Relaxed surfaces of TaS2 (P63/mmc)

Miller indices refer to the conventional cell with roughly a = 3.3 Å, c = 23.4 Å. A slab's termination, or an adsorbate's site, needn't be the most stable one. Unless it was free, the lattice is the bulk crystal's, which may come from another functional.

A (0001) slab with N added as an adsorbate (1 N, 64 S and 32 Ta atoms), relaxed in RPBE with the first 48 atoms held:
97
Lattice="6.6863 0 0 0 11.5896 0 0 0 35.9853" pbc="T T F"
S 1.672 0.889 4.367
S 5.015 0.889 4.367
S 0 3.787 4.367
S 3.343 3.787 4.367
S 1.672 6.684 4.367
S 5.015 6.684 4.367
S 0 9.582 4.367
S 3.343 9.582 4.367
Ta 1.672 2.821 5.927
Ta 5.015 2.821 5.927
Ta 0 5.719 5.927
Ta 3.343 5.719 5.927
Ta 1.672 8.616 5.927
Ta 5.015 8.616 5.927
Ta 0 11.513 5.927
Ta 3.343 11.513 5.927
S 0 1.856 7.484
S 3.343 1.856 7.484
S 1.672 4.753 7.484
S 5.015 4.753 7.484
S 0 7.651 7.484
S 3.343 7.651 7.484
S 1.672 10.548 7.484
S 5.015 10.548 7.484
S 1.672 0.976 12.192
S 5.015 0.976 12.192
S 0 3.86 12.166
S 3.343 3.86 12.166
S 1.672 6.77 12.192
S 5.015 6.77 12.192
S 0 9.655 12.166
S 3.343 9.655 12.166
Ta 1.672 2.927 13.736
Ta 5.015 2.927 13.736
Ta 0 5.773 13.736
Ta 3.343 5.773 13.736
Ta 1.672 8.722 13.736
Ta 5.015 8.722 13.736
Ta 0 11.568 13.736
Ta 3.343 11.568 13.736
S 1.672 0.976 15.28
S 5.015 0.976 15.28
S 0 3.86 15.305
S 3.343 3.86 15.305
S 1.672 6.77 15.28
S 5.015 6.77 15.28
S 0 9.655 15.305
S 3.343 9.655 15.305
S 0 1.93 19.959
S 3.343 1.93 19.959
S 1.672 4.827 19.958
S 5.015 4.827 19.958
S 0 7.724 19.96
S 3.343 7.724 19.959
S 1.672 10.622 19.961
S 5.015 10.622 19.961
Ta 0 0.004 21.518
Ta 3.343 0.005 21.518
Ta 1.672 2.9 21.518
Ta 5.015 2.9 21.518
Ta 0 5.794 21.517
Ta 3.343 5.794 21.517
Ta 1.672 8.693 21.518
Ta 5.015 8.693 21.518
S 1.672 0.972 23.078
S 5.015 0.972 23.078
S 0 3.868 23.078
S 3.343 3.868 23.078
S 1.672 6.765 23.076
S 5.015 6.765 23.076
S 0 9.664 23.076
S 3.343 9.664 23.076
S 5.059 4.841 27.724
S 1.711 4.88 27.716
S 3.389 1.923 27.812
S 6.633 1.954 27.782
S 3.301 7.765 27.773
S 6.651 7.756 27.753
S 1.623 10.615 27.817
S 4.831 10.659 27.864
Ta 5.071 2.924 29.321
Ta 1.82 3.048 29.343
Ta 0.011 5.824 29.296
Ta 3.426 5.815 29.31
Ta 4.997 8.643 29.361
Ta 1.614 8.702 29.373
Ta 6.565 11.407 29.397
Ta 3.19 0.053 29.57
N 1.313 1.17 29.841
S 1.724 4.913 30.9
S 5.09 4.86 30.892
S 3.322 7.701 30.914
S 6.644 7.681 30.926
S 0.168 1.846 31.003
S 4.903 10.576 31.006
S 3.588 2.069 31.051
S 1.587 10.394 31.106

A (0001) slab with N added as an adsorbate (1 N, 64 S and 32 Ta atoms), relaxed in RPBE with the first 48 atoms held:
97
Lattice="6.6863 0 0 0 11.5896 0 0 0 35.9853" pbc="T T F"
S 1.672 0.889 4.367
S 5.015 0.889 4.367
S 0 3.787 4.367
S 3.343 3.787 4.367
S 1.672 6.684 4.367
S 5.015 6.684 4.367
S 0 9.582 4.367
S 3.343 9.582 4.367
Ta 1.672 2.821 5.927
Ta 5.015 2.821 5.927
Ta 0 5.719 5.927
Ta 3.343 5.719 5.927
Ta 1.672 8.616 5.927
Ta 5.015 8.616 5.927
Ta 0 11.513 5.927
Ta 3.343 11.513 5.927
S 0 1.856 7.484
S 3.343 1.856 7.484
S 1.672 4.753 7.484
S 5.015 4.753 7.484
S 0 7.651 7.484
S 3.343 7.651 7.484
S 1.672 10.548 7.484
S 5.015 10.548 7.484
S 1.672 0.976 12.192
S 5.015 0.976 12.192
S 0 3.86 12.166
S 3.343 3.86 12.166
S 1.672 6.77 12.192
S 5.015 6.77 12.192
S 0 9.655 12.166
S 3.343 9.655 12.166
Ta 1.672 2.927 13.736
Ta 5.015 2.927 13.736
Ta 0 5.773 13.736
Ta 3.343 5.773 13.736
Ta 1.672 8.722 13.736
Ta 5.015 8.722 13.736
Ta 0 11.568 13.736
Ta 3.343 11.568 13.736
S 1.672 0.976 15.28
S 5.015 0.976 15.28
S 0 3.86 15.305
S 3.343 3.86 15.305
S 1.672 6.77 15.28
S 5.015 6.77 15.28
S 0 9.655 15.305
S 3.343 9.655 15.305
S 0 1.944 19.924
S 3.344 1.944 19.924
S 1.672 4.794 19.975
S 5.015 4.795 19.976
S 1.672 10.671 19.991
S 5.015 10.671 19.992
S 0 7.73 20.09
S 3.343 7.73 20.09
Ta 1.672 2.78 21.547
Ta 5.015 2.779 21.546
Ta 1.672 8.841 21.549
Ta 5.015 8.84 21.549
Ta 0 0.124 21.563
Ta 3.343 0.124 21.563
Ta 0.001 5.648 21.559
Ta 3.342 5.648 21.559
S 1.672 6.761 23.019
S 5.015 6.76 23.018
S 0 3.82 23.119
S 3.343 3.82 23.119
S 0 9.696 23.131
S 3.344 9.696 23.131
S 1.672 0.957 23.185
S 5.015 0.958 23.185
S 5.015 4.844 27.743
S 3.349 1.909 27.789
S 6.68 1.909 27.789
S 1.672 4.833 27.778
S 0.006 7.73 27.8
S 3.337 7.73 27.8
S 1.672 10.619 27.852
S 5.015 10.616 27.867
Ta 1.672 2.907 29.32
Ta 5.015 2.964 29.34
Ta 0.03 0.027 29.421
Ta 3.313 0.027 29.421
Ta 3.362 5.777 29.351
Ta 6.668 5.777 29.351
Ta 1.672 8.616 29.403
Ta 5.015 8.639 29.394
S 5.015 4.844 30.938
S 3.443 1.957 30.969
S 6.587 1.957 30.969
S 0 7.691 30.967
S 3.343 7.691 30.967
S 1.672 10.588 30.979
S 5.015 10.585 30.958
S 1.672 4.851 31.057
N 1.672 3.085 31.434

A (10-14) slab (64 S and 32 Ta atoms, net moment 1.4 μB), relaxed in r2SCAN+rVV10:
96
Lattice="3.3432 0 0 0 26.616 0 0 0 35.3029" pbc="T T F"
S 0.007 17.427 6.85
S 1.679 23.148 6.943
S 1.674 9.75 7.315
S 0.003 2.346 7.757
Ta 1.679 17.35 8.543
Ta 0.007 23.897 8.512
S 0.003 5.532 8.626
Ta 1.674 3.748 8.703
Ta 0.002 10.516 8.734
S 1.679 25.745 8.777
S 0.002 12.719 9.468
S 1.679 19.422 9.538
S 0.007 16.208 9.902
S 1.679 22.906 10.09
S 1.674 3.252 10.941
S 0.002 9.838 10.942
Ta 1.674 11.719 11.091
Ta 0.003 5.143 11.211
S 1.674 6.902 11.186
Ta 0.007 18.456 11.204
Ta 1.678 25.136 11.206
S 0.006 0.316 11.385
S 1.675 13.957 12.102
S 0.007 20.701 12.124
S 1.678 17.347 12.566
S 0.006 24.101 12.688
S 0.003 4.454 13.539
Ta 1.675 6.24 13.544
S 1.675 11.146 13.486
Ta 1.678 19.595 13.527
Ta 0.003 12.941 13.589
S 0.003 8.084 13.848
Ta 0.005 26.308 13.779
S 1.677 1.503 13.997
S 0.003 15.182 14.683
S 1.679 21.85 14.732
S 0.007 18.662 15.146
S 1.677 25.318 15.319
S 0.003 12.426 16.032
S 1.674 5.76 16.062
Ta 0.003 7.519 16.16
Ta 1.675 14.241 16.247
Ta 0.007 20.816 16.157
Ta 1.676 0.92 16.389
S 0.005 2.737 16.585
S 1.674 9.291 16.552
S 1.675 16.477 17.285
S 0.007 23.019 17.437
S 1.678 20.024 17.788
S 0.005 26.567 17.94
S 1.675 13.691 18.639
S 0.003 7.139 18.67
Ta 0.004 15.508 18.837
Ta 0.004 2.187 18.977
Ta 1.674 8.911 19.061
Ta 1.679 22.227 19.069
S 1.676 4.002 19.192
S 0.003 10.67 19.162
S 0.004 17.725 19.907
S 1.679 24.38 20.079
S 1.676 1.245 20.541
S 0.007 21.193 20.494
S 0.004 14.924 21.228
S 1.674 8.345 21.373
Ta 1.676 16.735 21.447
Ta 1.675 3.487 21.633
S 0.003 5.282 21.737
Ta 0.002 10.188 21.679
S 1.674 11.974 21.687
Ta 0.007 23.447 21.699
S 1.676 18.942 22.539
S 0.007 25.695 22.659
S 0.003 2.471 23.121
S 1.679 22.34 23.101
S 1.676 16.109 23.84
S 0.002 9.524 24.036
Ta 1.674 11.283 24.013
Ta 0.005 17.905 24.02
Ta 1.679 24.586 24.021
Ta 0.002 4.709 24.133
S 1.673 6.59 24.28
S 0.002 13.173 24.287
S 0.005 20.134 25.138
S 1.679 0.218 25.323
S 0.007 23.62 25.687
S 1.673 3.71 25.756
S 0.005 17.294 26.448
Ta 1.673 5.914 26.489
Ta 0.002 12.674 26.525
S 1.674 10.89 26.598
Ta 1.676 19.141 26.716
Ta 0.007 25.692 26.682
S 1.674 14.075 27.473
S 0.002 6.685 27.904
S 0.006 19.887 28.285
S 1.679 25.617 28.376
